Relaxed structures from a DFT study of gaseous Ni(CO)2(SMe2); name: dicarbonyl(dimethyl sulfide)nickel

They can include metastable forms and fragments. An ion may have rearranged or come apart. Learned potentials proposed many of the starting structures.

The neutral form of Ni(CO)2(SMe2) (4 C, 6 H, 1 Ni, 2 O and 1 S atoms, singlet), relaxed in ωB97X-D3(BJ):
14
pbc="F F F"
Ni 0.976 1.256 0.302
C 2.717 1.002 0.035
O 3.848 0.875 -0.096
C 0.365 2.491 1.428
O 0.023 3.295 2.168
C 0.161 -1.632 -1.053
S -0.463 0.037 -0.816
C -1.91 -0.319 0.189
H -0.579 -2.244 -1.588
H 0.41 -2.096 -0.089
H 1.073 -1.549 -1.658
H -2.384 0.645 0.417
H -2.615 -0.953 -0.367
H -1.621 -0.809 1.129

The cation of Ni(CO)2(SMe2) (4 C, 6 H, 1 Ni, 2 O and 1 S atoms, charge +1, doublet), relaxed in ωB97X-D3(BJ):
14
pbc="F F F"
Ni -0.669 0.027 -1.46
C -0.671 1.902 -0.985
O -0.646 2.975 -0.654
C -1.471 0.021 -3.224
O -1.935 0.026 -4.245
C 1.854 -0.406 0.58
S 0.245 -1.137 0.249
C -0.673 -0.699 1.732
H 2.298 -0.914 1.447
H 1.769 0.672 0.774
H 2.486 -0.582 -0.301
H -0.212 -1.205 2.591
H -1.699 -1.068 1.607
H -0.678 0.388 1.889

The anion of Ni(CO)2(SMe2) (4 C, 6 H, 1 Ni, 2 O and 1 S atoms, charge -1, doublet), relaxed in ωB97X-D3(BJ):
14
pbc="F F F"
Ni 1 1.26 0.332
C 2.685 0.904 -0.014
O 3.812 0.658 -0.242
C 0.281 2.395 1.464
O -0.201 3.149 2.226
C 0.185 -1.569 -1.034
S -0.429 0.112 -0.844
C -1.866 -0.263 0.174
H -0.547 -2.212 -1.551
H 0.441 -1.987 -0.049
H 1.106 -1.501 -1.629
H -2.348 0.697 0.402
H -2.576 -0.921 -0.355
H -1.543 -0.722 1.121

The neutral form of Ni(CO)(SMe2) (3 C, 6 H, 1 Ni, 1 O and 1 S atoms, singlet), relaxed in ωB97X-D3(BJ):
12
pbc="F F F"
Ni 0.327 -0.49 -1.727
C -0.092 -0.954 -3.318
O -0.376 -1.264 -4.384
C -0.02 1.622 0.651
S 0.906 0.115 0.301
C 0.072 -1.026 1.42
H 0.366 2.398 -0.01
H 0.142 1.916 1.689
H -1.081 1.478 0.457
H 0.518 -2.009 1.271
H 0.232 -0.707 2.451
H -0.993 -1.077 1.198

The cation of Ni(CO)(SMe2) (3 C, 6 H, 1 Ni, 1 O and 1 S atoms, charge +1, doublet), relaxed in ωB97X-D3(BJ):
12
pbc="F F F"
Ni 0.31 -0.49 -1.731
C -0.094 -1.009 -3.511
O -0.332 -1.313 -4.561
C -0.026 1.65 0.682
S 0.881 0.127 0.349
C 0.063 -1.035 1.461
H 0.365 2.418 0.016
H 0.168 1.941 1.714
H -1.095 1.516 0.521
H 0.513 -2.014 1.303
H 0.255 -0.716 2.485
H -1.009 -1.075 1.272
